Relaxed structures from a DFT study of interstitial H in amorphous In2O3

They can include metastable forms and reference structures, such as a clean host or a free molecule. Learned potentials proposed many of the starting structures, and made any amorphous part.

A periodic cell (HIn72O108, charge +1), relaxed in HSE06:
181
Lattice="13.4489 0 0 0 13.4489 0 0 0 13.4489" pbc="T T T"
O 9.061 3.894 0.222
In 2.302 7.604 0.249
In 5.167 10.346 0.253
In 2.213 12.581 0.274
In 13.282 10.456 0.419
O 9.677 0.558 0.489
O 6.746 1.692 0.502
O 3.972 6.471 0.564
In 10.673 8.318 0.846
O 12.119 1.67 0.973
O 7.086 7.491 1.067
O 7.111 10.565 1.13
O 3.531 11.279 1.079
In 8.571 12.058 1.107
O 3.414 0.616 1.151
In 7.94 5.501 1.204
In 11.648 13.095 1.234
In 10.171 2.522 1.304
O 0.968 6.326 1.367
O 0.451 12.319 1.447
O 1.52 9.092 1.535
In 2.186 2.222 1.595
In 12.638 5.002 1.622
O 3.485 3.875 1.756
O 4.797 9.066 1.877
O 11.603 6.762 2.038
O 12.277 9.469 1.976
O 10.388 11.621 1.982
O 0.668 3.633 2.229
In 5.067 7.048 2.216
In 7.441 9.076 2.547
In 7.228 1.451 2.556
O 6.127 5.141 2.563
In 13.44 7.844 2.648
O 9.534 8.691 2.676
In 3.074 10.05 2.673
O 11.313 3.686 2.769
O 7.697 12.948 2.755
O 8.818 2.642 2.894
In 1.971 5.159 2.959
In 12.802 2.268 3.248
O 8.852 5.622 3.175
O 1.36 1.258 3.308
O 12.009 0.296 3.423
In 11.013 10.203 3.441
In 4.741 3.827 3.466
O 5.567 1.986 3.635
O 3.463 6.475 3.56
In 0.585 12.761 3.579
In 10.358 6.975 3.839
O 0.225 5.968 3.872
O 6.425 7.651 3.867
O 2.138 11.449 4.091
In 9.791 3.822 4.35
In 7.054 5.766 4.384
O 1.031 8.523 4.442
O 7.276 10.115 4.421
O 2.874 3.714 4.488
O 11.793 8.402 4.482
O 3.796 9.453 4.53
O 12.745 11.284 4.458
In 7.574 12.22 4.74
O 9.818 11.218 4.838
O 5.461 12.569 4.841
H 0.366 8.011 4.928
O 13.324 3.056 5.173
In 11.367 12.706 5.203
In 1.792 1.973 5.307
O 10.939 5.421 5.328
In 2.919 7.634 5.26
O 7.681 0.777 5.445
O 5.475 4.583 5.36
In 5.671 9.079 5.391
In 5.567 1.068 5.508
O 10.415 2.263 5.632
In 3.664 11.923 5.553
O 0.335 0.255 5.704
O 8.2 4.658 5.733
In 13.163 5.237 5.718
O 9.462 7.737 5.73
In 0.86 10.313 5.657
In 8.748 9.708 6.029
O 3.403 0.655 6.094
In 3.516 4.667 6.35
O 4.736 7.392 6.294
O 1.973 6.035 6.392
In 11.459 8.326 6.567
O 7.866 11.459 6.842
In 12.076 2.374 6.857
O 2.06 8.816 6.883
O 12.762 9.887 6.95
O 4.762 10.619 6.865
O 2.075 11.479 6.929
In 9.057 1.273 6.956
In 9.385 5.915 7.008
O 10.583 13.09 7.01
O 2.345 3.015 7.126
O 12.898 6.891 7.149
O 7.097 8.764 7.081
In 6.608 4.065 7.17
O 5.522 2.2 7.273
O 12.883 4.178 7.578
In 1.007 13.165 7.588
O 10.186 10.03 7.802
O 4.763 4.996 8.017
In 5.741 7.204 8.049
O 7.45 5.909 8.099
In 1.347 7.328 8.144
In 3.664 1.613 8.164
O 8.052 2.876 8.168
In 3.29 9.9 8.198
In 6.473 10.564 8.152
O 13.443 1.528 8.27
O 10.485 7.354 8.281
O 10.275 4.68 8.43
In 9.324 11.984 8.411
O 10.733 1.813 8.461
O 8.159 0.22 8.574
In 0.993 3.417 8.793
In 11.996 5.745 8.79
In 12.259 10.358 8.847
O 5.234 9.035 9.041
O 2.423 0.131 9.071
O 13.177 12.204 9.083
In 6.805 1.586 9.335
O 0.824 5.666 9.291
In 9.334 8.727 9.376
O 2.818 8.158 9.53
In 9.655 3.097 9.645
In 11.95 0.617 9.687
O 2.946 3.03 9.681
O 0.171 8.941 9.716
O 8.207 10.498 9.676
O 5.824 11.794 9.672
O 4.918 1.041 9.798
O 2.744 11.02 9.963
In 4.431 4.541 10.06
In 7.457 5.634 10.214
O 5.485 6.487 10.21
O 10.462 12.574 10.3
O 6.34 3.769 10.365
O 11.035 9.541 10.404
In 4.136 12.651 10.393
O 8.246 7.522 10.711
In 1.135 12.524 10.693
O 0.536 3.473 10.932
O 11.807 6.103 10.886
In 4.739 8.275 10.896
O 8.959 4.479 11.049
In 1.861 9.357 11.024
O 8.085 1.731 11.069
O 13.367 0.655 11.204
O 10.943 2.022 11.246
In 12.46 8.012 11.188
In 1.136 5.423 11.322
In 6.997 11.3 11.279
In 2.493 2.199 11.549
O 3.16 5.003 11.673
O 2.753 0.009 11.828
In 9.557 0.491 11.818
In 10.448 10.911 11.893
O 1.037 7.381 11.979
O 6.239 9.424 12.045
In 10.417 5.186 12.335
O 1.16 11.02 12.27
O 8.603 12.083 12.349
In 12.797 2.349 12.438
In 7.38 3.165 12.399
O 3.459 8.929 12.369
O 5.38 12.314 12.406
O 4.347 2.585 12.499
In 7.915 8.176 12.689
O 12.199 8.885 12.947
O 11.874 11.85 12.996
O 6.479 4.859 13.144
O 9.428 9.512 13.059
O 1.306 2.186 13.206
O 12.051 4.281 13.204
In 5.02 0.768 13.321
In 4.402 4.548 13.375
O 9.461 6.693 13.404

A periodic cell (HIn72O108, charge +1), relaxed in r2SCAN:
181
Lattice="13.4489 0 0 0 13.4489 0 0 0 13.4489" pbc="T T T"
O 9.069 3.895 0.207
In 2.279 7.629 0.257
In 5.031 10.316 0.287
In 2.191 12.598 0.279
In 13.29 10.448 0.419
O 9.657 0.561 0.498
O 6.743 1.676 0.525
O 3.969 6.475 0.508
In 10.68 8.334 0.841
O 12.107 1.701 0.966
O 7.054 7.489 1.098
In 8.529 12.019 1.09
O 3.42 0.621 1.182
In 7.937 5.493 1.196
O 7.002 10.559 1.154
O 3.443 11.281 1.165
In 11.634 13.103 1.234
In 10.142 2.503 1.312
O 0.974 6.367 1.42
O 1.393 9.166 1.351
O 0.407 12.359 1.429
In 2.189 2.226 1.607
In 12.663 5.032 1.586
O 3.488 3.89 1.746
O 4.577 8.991 1.862
O 11.598 6.763 2.049
O 12.229 9.454 1.959
O 10.357 11.614 1.952
O 0.67 3.644 2.218
In 5.064 7.029 2.192
O 6.145 5.124 2.546
In 7.189 1.4 2.589
In 7.42 9.099 2.567
O 9.504 8.724 2.676
In 2.875 9.972 2.735
O 11.293 3.705 2.758
In 13.421 7.889 2.835
O 7.711 12.91 2.774
O 8.742 2.667 2.868
In 1.989 5.18 2.94
In 12.795 2.282 3.236
O 8.836 5.613 3.183
O 1.356 1.269 3.325
O 11.985 0.31 3.402
In 11.006 10.258 3.429
In 4.752 3.824 3.453
In 0.565 12.77 3.546
O 5.512 1.951 3.644
O 3.538 6.413 3.607
In 10.289 7.043 3.777
O 0.237 5.927 3.926
O 6.416 7.664 3.87
O 1.406 8.749 4.098
O 2.133 11.531 4.064
In 9.704 3.778 4.342
H 11.778 5.13 4.282
In 7.049 5.781 4.4
O 11.805 8.413 4.44
O 12.743 11.261 4.401
O 2.89 3.726 4.488
O 7.344 10.101 4.463
O 3.916 9.625 4.593
In 7.638 12.225 4.78
O 9.844 11.255 4.878
O 5.518 12.553 4.885
O 11.15 5.348 4.996
O 13.388 3.072 5.165
In 2.918 7.705 5.21
In 1.831 1.973 5.297
In 11.462 12.723 5.269
O 7.701 0.825 5.429
O 5.54 4.546 5.372
In 5.729 9.076 5.442
In 5.558 1.049 5.536
In 0.864 10.204 5.547
In 3.71 11.798 5.482
O 10.434 2.254 5.597
O 0.153 0.24 5.718
O 8.273 4.741 5.785
O 9.521 7.659 5.751
In 0.104 5.224 5.856
O 3.362 0.627 6.097
In 8.809 9.709 6.066
In 3.574 4.676 6.336
O 4.739 7.369 6.278
O 2.028 6.044 6.422
In 11.534 8.275 6.527
In 12.13 2.332 6.807
O 2.053 8.78 6.873
O 12.76 9.896 6.891
O 4.807 10.619 6.933
O 2.071 11.419 6.869
O 7.882 11.457 6.875
In 9.081 1.279 6.966
O 2.353 3.043 7.114
O 7.175 8.711 7.129
O 10.611 13.092 7.069
In 6.613 4.055 7.213
In 9.223 6.044 7.201
O 12.923 6.853 7.176
O 5.51 2.196 7.296
In 1.015 13.105 7.536
O 12.907 4.147 7.582
O 10.186 10.026 7.805
O 4.756 5.015 8.04
In 5.666 7.178 8.093
In 3.642 1.578 8.159
O 8.058 2.876 8.175
O 7.376 5.895 8.218
In 1.341 7.364 8.221
In 3.271 9.924 8.185
In 6.502 10.548 8.202
O 0.027 1.497 8.255
O 10.511 7.375 8.322
O 10.755 1.854 8.434
O 10.276 4.679 8.35
In 9.329 11.989 8.451
O 8.16 0.232 8.582
In 0.998 3.381 8.816
In 12.008 5.71 8.782
In 12.238 10.353 8.8
O 2.411 0.086 9.052
O 5.261 9.014 9.072
O 13.171 12.189 9.053
In 6.785 1.579 9.35
O 0.836 5.646 9.313
In 9.301 8.733 9.393
In 11.945 0.6 9.639
In 9.66 3.114 9.639
O 2.835 8.176 9.555
O 2.94 2.99 9.67
O 0.17 8.912 9.652
O 8.205 10.502 9.719
O 5.842 11.81 9.7
O 4.893 1.039 9.82
O 2.743 11.012 9.962
In 4.365 4.522 10.083
O 5.389 6.453 10.297
O 10.466 12.565 10.3
O 6.295 3.734 10.365
In 7.359 5.628 10.371
O 11.022 9.537 10.378
In 4.127 12.639 10.408
O 8.207 7.526 10.739
In 1.127 12.544 10.675
O 0.494 3.423 10.924
O 11.853 6.067 10.889
In 4.715 8.293 10.933
O 8.962 4.495 11.034
In 1.832 9.377 11.036
O 8.072 1.713 11.078
O 13.323 0.64 11.195
O 10.921 2.048 11.239
In 12.438 8.02 11.156
In 6.975 11.29 11.335
In 0.973 5.395 11.387
In 2.503 2.247 11.582
O 3.024 4.867 11.71
O 2.751 0.036 11.835
In 9.57 0.478 11.817
In 10.478 10.868 11.928
O 0.991 7.398 11.979
O 6.202 9.418 12.084
O 1.133 11.044 12.232
In 10.421 5.177 12.34
In 12.779 2.321 12.429
In 7.348 3.122 12.417
O 3.437 8.983 12.397
O 8.603 12.078 12.361
O 5.335 12.281 12.437
O 4.403 2.586 12.497
In 7.878 8.191 12.721
O 12.087 8.998 12.855
O 11.882 11.89 12.981
O 12.15 4.347 13.136
O 6.5 4.906 13.064
O 9.362 9.553 13.129
O 1.29 2.145 13.222
In 5.01 0.743 13.329
In 4.395 4.551 13.353
O 9.454 6.701 13.411

A periodic cell (HIn72O108, charge +1), relaxed in HSE06:
181
Lattice="13.4489 0 0 0 13.4489 0 0 0 13.4489" pbc="T T T"
O 9.029 3.884 0.2
In 2.254 7.621 0.266
In 5.074 10.301 0.309
In 2.205 12.524 0.267
In 13.291 10.421 0.424
O 9.669 0.567 0.482
O 6.726 1.659 0.572
O 3.906 6.439 0.56
In 10.7 8.315 0.834
O 12.12 1.679 0.926
O 3.35 0.617 1.131
O 7.049 7.489 1.08
In 8.542 12.039 1.11
In 7.916 5.495 1.186
O 7.04 10.552 1.165
O 3.493 11.273 1.172
In 11.651 13.101 1.212
In 10.166 2.518 1.276
O 1.422 9.18 1.348
O 0.421 12.338 1.426
O 0.939 6.384 1.471
In 2.142 2.226 1.582
In 12.641 5.025 1.58
O 3.469 3.858 1.762
O 4.594 8.983 1.869
O 12.236 9.443 1.972
O 10.367 11.645 1.968
O 11.588 6.752 2.064
O 0.651 3.653 2.23
In 5.04 7.021 2.201
In 7.222 1.411 2.617
O 6.111 5.126 2.554
In 7.423 9.082 2.569
O 11.303 3.679 2.743
O 9.505 8.727 2.651
In 2.89 9.967 2.735
O 7.702 12.913 2.784
O 8.79 2.648 2.862
In 13.403 7.873 2.87
In 1.966 5.177 2.958
O 8.81 5.62 3.161
O 1.346 1.277 3.317
In 12.796 2.287 3.263
O 12.005 0.315 3.408
In 11.008 10.256 3.418
In 4.734 3.81 3.458
In 0.574 12.768 3.544
O 3.505 6.419 3.61
O 5.546 1.967 3.66
In 10.256 7.056 3.762
O 6.416 7.658 3.862
O 0.22 5.901 3.981
O 1.397 8.743 4.11
O 2.139 11.525 4.053
In 9.727 3.8 4.314
H 11.836 5.268 4.352
In 7.033 5.773 4.382
O 11.791 8.405 4.428
O 12.746 11.268 4.413
O 2.884 3.718 4.507
O 7.345 10.095 4.463
O 3.92 9.622 4.592
In 7.606 12.212 4.782
O 9.855 11.226 4.876
O 5.498 12.554 4.897
O 11.097 5.389 4.975
O 13.385 3.058 5.192
In 2.925 7.71 5.216
In 11.453 12.715 5.247
In 1.822 1.951 5.304
O 7.689 0.8 5.436
O 5.53 4.553 5.366
In 5.734 9.079 5.436
In 5.553 1.047 5.534
In 0.859 10.201 5.548
In 3.7 11.79 5.484
O 10.413 2.307 5.621
O 0.208 0.229 5.709
O 9.522 7.691 5.747
O 8.265 4.767 5.767
In 0.17 5.198 5.902
O 3.371 0.638 6.096
In 8.815 9.723 6.082
In 3.578 4.652 6.345
O 4.745 7.392 6.28
O 2.061 6.042 6.434
In 11.547 8.243 6.503
In 12.102 2.362 6.823
O 2.06 8.782 6.873
O 12.77 9.846 6.904
O 4.797 10.626 6.944
O 2.057 11.418 6.86
O 7.874 11.456 6.879
In 9.069 1.281 6.951
O 10.581 13.108 7.021
O 2.343 3.035 7.126
O 7.166 8.731 7.114
In 6.619 4.059 7.19
In 9.225 6.062 7.176
O 12.93 6.837 7.176
O 5.5 2.215 7.271
In 1 13.097 7.543
O 12.916 4.147 7.604
O 10.191 10.072 7.84
O 4.769 5.008 8.029
In 3.642 1.575 8.146
In 5.68 7.189 8.079
O 13.442 1.487 8.249
O 8.049 2.883 8.175
O 7.382 5.904 8.194
In 1.342 7.386 8.219
In 3.271 9.93 8.182
In 6.497 10.545 8.205
O 10.286 4.705 8.321
O 10.501 7.401 8.296
O 10.743 1.849 8.431
In 9.319 12.005 8.444
O 8.163 0.248 8.578
In 0.989 3.342 8.825
In 12.009 5.725 8.785
In 12.245 10.335 8.801
O 2.393 0.099 9.042
O 5.269 9.006 9.067
O 13.158 12.18 9.06
O 0.847 5.673 9.288
In 6.796 1.591 9.36
In 9.333 8.752 9.419
O 2.835 8.202 9.543
In 9.675 3.147 9.6
In 11.929 0.613 9.655
O 2.939 2.983 9.686
O 0.179 8.917 9.681
O 8.206 10.505 9.727
O 5.827 11.776 9.722
O 4.902 1.015 9.768
O 2.743 11.026 9.953
In 4.399 4.516 10.059
In 7.377 5.634 10.333
O 5.413 6.464 10.272
O 10.445 12.591 10.311
O 6.307 3.746 10.368
O 11.049 9.548 10.406
In 4.13 12.641 10.409
O 8.219 7.527 10.737
In 1.118 12.552 10.669
O 0.448 3.483 10.887
O 11.78 6.102 10.862
In 4.733 8.294 10.922
O 8.964 4.494 11.003
In 1.855 9.387 11.033
O 8.001 1.684 11.129
O 13.321 0.652 11.193
O 10.902 2.045 11.211
In 12.464 8.001 11.169
In 1.101 5.394 11.322
In 6.973 11.291 11.343
In 2.563 2.208 11.583
O 3.106 4.878 11.684
O 2.734 0.019 11.825
In 9.541 0.498 11.814
In 10.455 10.901 11.909
O 1.023 7.352 11.972
O 6.212 9.419 12.096
O 1.143 11.047 12.232
In 10.389 5.186 12.323
In 12.782 2.355 12.403
In 7.308 3.104 12.448
O 3.442 8.944 12.378
O 8.596 12.076 12.376
O 5.338 12.294 12.445
O 4.429 2.558 12.518
In 7.9 8.193 12.719
O 12.168 8.9 12.904
O 11.881 11.834 12.999
O 6.464 4.867 13.107
O 9.413 9.521 13.086
O 1.309 2.319 13.17
O 12.043 4.307 13.176
In 5.012 0.724 13.383
In 4.379 4.532 13.38
O 9.445 6.691 13.416

A periodic cell (HIn72O108, charge -1), relaxed in r2SCAN:
181
Lattice="13.4489 0 0 0 13.4489 0 0 0 13.4489" pbc="T T T"
O 9.414 6.69 0.004
O 8.91 3.895 0.212
In 2.489 7.861 0.327
In 5.022 10.295 0.268
In 2.181 12.595 0.283
O 4.053 6.485 0.408
In 13.262 10.474 0.423
O 9.713 0.612 0.468
O 6.737 1.656 0.5
In 13.204 5.276 0.726
In 10.728 8.218 0.869
O 12.188 1.684 1.063
In 10.25 2.631 1.149
O 7.023 7.482 1.11
In 8.519 11.897 1.092
O 3.382 0.655 1.179
In 7.876 5.473 1.201
O 6.949 10.471 1.234
O 3.537 11.379 1.201
O 1.388 9.356 1.309
In 11.59 13.12 1.28
O 0.392 12.386 1.447
O 1.246 6.599 1.549
In 2.176 2.291 1.556
O 3.5 3.915 1.734
O 4.233 8.854 1.669
O 11.776 6.544 1.94
O 12.229 9.375 1.96
O 10.35 11.591 1.997
O 0.633 3.811 2.07
In 5.032 7.014 2.182
In 7.33 1.423 2.516
O 6.149 5.111 2.54
H 11.559 4.716 2.635
In 7.541 9.003 2.591
O 9.595 8.592 2.712
In 2.825 10.078 2.739
O 7.716 12.893 2.722
O 8.941 2.602 2.84
O 11.262 3.806 2.839
In 0.01 7.862 2.864
In 1.978 5.187 3.025
In 12.836 2.374 3.135
O 8.849 5.604 3.187
O 1.334 1.362 3.273
O 11.977 0.369 3.436
In 4.758 3.796 3.439
In 11.032 10.193 3.442
In 0.544 12.842 3.55
O 5.65 1.977 3.605
O 3.584 6.382 3.66
In 10.428 6.893 3.834
O 6.382 7.658 3.841
O 0.412 6.098 4.069
O 1.421 8.843 4.077
O 2.122 11.626 4.072
In 9.719 3.766 4.413
In 7.04 5.774 4.387
O 11.865 8.354 4.45
O 7.351 10.082 4.427
O 12.727 11.293 4.387
O 2.887 3.692 4.461
O 3.919 9.678 4.539
In 7.642 12.202 4.731
O 9.836 11.225 4.846
O 5.533 12.548 4.858
O 13.339 3.106 5.112
In 2.843 7.691 5.205
In 11.392 12.738 5.212
In 1.794 1.982 5.294
O 5.501 4.556 5.348
O 10.961 5.377 5.344
O 7.742 0.785 5.408
In 5.695 9.095 5.403
In 5.599 1.052 5.484
In 3.707 11.838 5.478
O 10.449 2.194 5.603
In 0.842 10.236 5.554
O 0.242 0.301 5.693
O 8.2 4.643 5.747
O 9.512 7.71 5.707
In 13.241 5.261 5.798
In 8.793 9.686 6.049
O 3.4 0.643 6.053
In 3.53 4.699 6.307
O 4.682 7.426 6.272
O 1.984 6.037 6.478
In 11.512 8.278 6.551
In 12.146 2.331 6.8
O 7.887 11.445 6.85
O 2.006 8.787 6.865
O 12.714 9.933 6.866
O 4.785 10.649 6.923
O 2.063 11.432 6.865
In 9.094 1.232 6.968
In 9.406 5.9 7.028
O 2.341 3.032 7.095
O 7.119 8.726 7.065
O 10.622 13.034 7.058
In 6.617 4.045 7.19
O 12.904 6.871 7.241
O 5.537 2.179 7.259
In 1.011 13.113 7.533
O 12.897 4.153 7.601
O 10.176 9.987 7.8
O 4.778 5.021 7.984
In 5.72 7.184 8.024
In 3.651 1.582 8.116
O 7.457 5.902 8.109
O 8.075 2.844 8.15
In 1.354 7.312 8.222
In 3.264 9.9 8.162
In 6.494 10.553 8.171
O 0.02 1.488 8.253
O 10.487 7.324 8.283
O 10.755 1.808 8.401
In 9.332 11.938 8.449
O 10.285 4.657 8.461
O 8.169 0.19 8.581
In 0.995 3.405 8.822
In 12.24 10.336 8.807
In 12.006 5.718 8.867
O 2.412 0.102 9.037
O 5.277 9.017 9.035
O 13.177 12.178 9.038
In 6.793 1.56 9.322
In 9.322 8.673 9.382
O 0.763 5.689 9.46
O 2.853 8.176 9.536
In 11.926 0.55 9.618
O 2.964 2.999 9.621
In 9.665 3.048 9.643
O 0.176 8.924 9.638
O 8.193 10.446 9.693
O 5.854 11.811 9.686
O 4.896 1.025 9.77
O 2.745 11.027 9.93
In 4.396 4.534 10.017
In 7.41 5.608 10.242
O 5.45 6.463 10.214
O 6.307 3.715 10.283
O 10.457 12.5 10.294
O 11.024 9.498 10.376
In 4.139 12.64 10.4
In 1.149 12.552 10.658
O 8.261 7.474 10.758
O 0.519 3.359 10.904
In 4.759 8.284 10.89
O 8.896 4.41 11.031
O 11.705 6.133 10.961
In 1.858 9.409 11.032
O 8.04 1.649 11.08
O 13.271 0.562 11.208
O 10.905 1.961 11.181
In 12.531 8.009 11.195
In 6.988 11.268 11.308
In 2.514 2.266 11.543
O 3.097 4.846 11.637
In 1.04 5.405 11.557
O 2.773 0.048 11.824
In 9.558 0.417 11.812
O 1.102 7.629 12.03
In 10.502 10.769 11.979
O 6.262 9.398 12.072
O 1.148 11.103 12.245
In 10.303 5.188 12.318
O 3.557 9.128 12.33
In 12.769 2.261 12.383
In 7.296 3.109 12.372
O 8.608 12.018 12.387
O 5.359 12.264 12.426
O 4.409 2.556 12.488
In 7.89 8.166 12.73
O 12.019 9.045 12.839
O 6.465 4.901 13.021
O 11.839 11.894 13.025
O 1.279 2.135 13.185
O 11.69 3.982 13.28
In 4.396 4.545 13.317
O 9.349 9.533 13.255
In 4.993 0.716 13.352

A periodic cell (HIn72O108, charge -1), relaxed in HSE06:
181
Lattice="13.4489 0 0 0 13.4489 0 0 0 13.4489" pbc="T T T"
O 9.419 6.676 0.004
O 8.896 3.892 0.214
In 2.48 7.859 0.327
In 5.047 10.274 0.279
In 2.197 12.54 0.278
O 9.74 0.623 0.443
In 13.275 10.459 0.432
O 6.713 1.651 0.523
O 4.007 6.455 0.455
In 13.238 5.273 0.693
In 10.749 8.192 0.868
O 3.338 0.649 1.137
O 12.191 1.681 1.07
In 10.255 2.635 1.139
O 7.03 7.475 1.099
In 8.529 11.898 1.108
In 7.864 5.469 1.2
O 6.978 10.462 1.245
O 3.581 11.374 1.204
O 1.432 9.391 1.287
In 11.607 13.123 1.272
In 2.147 2.287 1.539
O 0.408 12.377 1.455
O 1.234 6.622 1.581
O 3.497 3.88 1.745
O 4.254 8.85 1.673
O 11.779 6.53 1.943
O 12.25 9.354 1.968
O 10.362 11.608 2.004
O 0.628 3.826 2.079
In 5.018 7.006 2.191
In 7.335 1.426 2.521
H 11.558 4.702 2.617
O 6.133 5.113 2.552
In 7.548 8.986 2.591
O 9.6 8.584 2.698
In 2.842 10.074 2.739
O 7.725 12.901 2.725
O 8.949 2.596 2.834
O 11.26 3.8 2.838
In 0 7.834 2.899
In 1.975 5.191 3.027
In 12.836 2.379 3.139
O 8.835 5.609 3.186
O 1.323 1.375 3.262
In 4.749 3.789 3.447
In 11.042 10.178 3.424
O 11.986 0.366 3.455
O 5.676 1.994 3.622
In 0.554 12.844 3.562
O 3.568 6.388 3.665
In 10.416 6.894 3.83
O 6.386 7.653 3.832
O 0.434 6.089 4.106
O 1.418 8.84 4.084
O 2.131 11.619 4.059
In 9.709 3.783 4.4
In 7.025 5.771 4.38
O 11.856 8.34 4.447
O 7.346 10.074 4.423
O 12.726 11.296 4.4
O 2.888 3.692 4.475
O 3.92 9.675 4.541
In 7.606 12.187 4.727
O 9.837 11.182 4.828
O 5.514 12.547 4.858
O 13.317 3.097 5.125
In 2.84 7.688 5.217
In 11.35 12.706 5.176
In 1.789 1.975 5.295
O 5.493 4.568 5.348
O 10.95 5.391 5.333
O 7.729 0.752 5.419
In 5.692 9.094 5.394
In 5.596 1.047 5.482
In 3.697 11.835 5.48
O 10.409 2.254 5.636
In 0.838 10.228 5.556
O 0.343 0.297 5.673
O 8.192 4.671 5.743
O 9.523 7.727 5.713
In 13.23 5.256 5.808
O 3.425 0.652 6.052
In 8.788 9.689 6.058
In 3.525 4.688 6.317
O 4.686 7.439 6.268
O 2.006 6.042 6.506
In 11.514 8.267 6.546
In 12.107 2.371 6.815
O 2.002 8.784 6.869
O 12.718 9.903 6.875
O 4.769 10.656 6.935
O 2.049 11.428 6.854
O 7.878 11.435 6.851
In 9.076 1.23 6.962
In 9.405 5.912 7.024
O 7.106 8.735 7.042
O 10.585 13.044 7.005
O 2.34 3.021 7.097
O 5.537 2.197 7.235
In 6.614 4.05 7.179
O 12.899 6.865 7.244
In 1.005 13.112 7.533
O 12.913 4.162 7.614
O 10.179 10.014 7.818
O 4.782 5.019 7.983
In 5.723 7.183 8.008
In 3.661 1.576 8.103
O 7.454 5.902 8.104
O 13.432 1.482 8.227
O 8.067 2.853 8.16
In 1.356 7.314 8.23
In 3.251 9.908 8.156
In 6.485 10.545 8.171
O 10.472 7.341 8.274
O 10.737 1.8 8.401
O 10.309 4.67 8.437
In 9.322 11.947 8.443
O 8.162 0.197 8.578
In 0.998 3.369 8.81
In 12.251 10.329 8.81
In 12.01 5.739 8.877
O 2.392 0.122 9.026
O 5.292 8.994 9.022
O 13.17 12.179 9.037
In 6.807 1.573 9.336
In 9.348 8.693 9.407
O 0.734 5.73 9.49
O 2.853 8.208 9.52
In 11.916 0.558 9.621
O 2.979 2.994 9.618
In 9.678 3.074 9.619
O 4.918 0.987 9.714
O 0.176 8.94 9.66
O 8.192 10.45 9.69
O 5.831 11.754 9.713
O 2.743 11.044 9.923
In 4.408 4.535 10.013
In 7.416 5.614 10.228
O 5.459 6.467 10.213
O 6.309 3.729 10.3
O 10.441 12.529 10.291
O 11.038 9.523 10.392
In 4.143 12.642 10.408
In 1.143 12.566 10.654
O 8.259 7.481 10.756
O 0.524 3.344 10.86
O 11.65 6.183 10.945
In 4.783 8.296 10.874
O 8.905 4.421 11.012
In 1.883 9.422 11.034
O 8.002 1.635 11.116
O 13.252 0.561 11.21
O 10.891 1.97 11.16
In 12.568 8.003 11.213
In 6.995 11.268 11.316
In 2.52 2.263 11.533
O 3.116 4.851 11.624
In 1.052 5.381 11.57
O 2.758 0.046 11.811
In 9.547 0.425 11.802
O 1.132 7.666 12.028
In 10.512 10.767 11.998
O 6.283 9.401 12.083
O 1.159 11.117 12.242
In 10.302 5.186 12.313
O 3.588 9.11 12.321
In 12.767 2.28 12.361
In 7.286 3.103 12.394
O 8.615 12.009 12.402
O 5.365 12.288 12.423
O 4.395 2.543 12.492
In 7.912 8.162 12.731
O 12.041 9.022 12.854
O 11.85 11.863 13.049
O 6.437 4.862 13.065
O 1.273 2.236 13.158
O 9.38 9.505 13.243
O 11.669 3.97 13.271
In 4.372 4.532 13.326
In 4.982 0.716 13.366
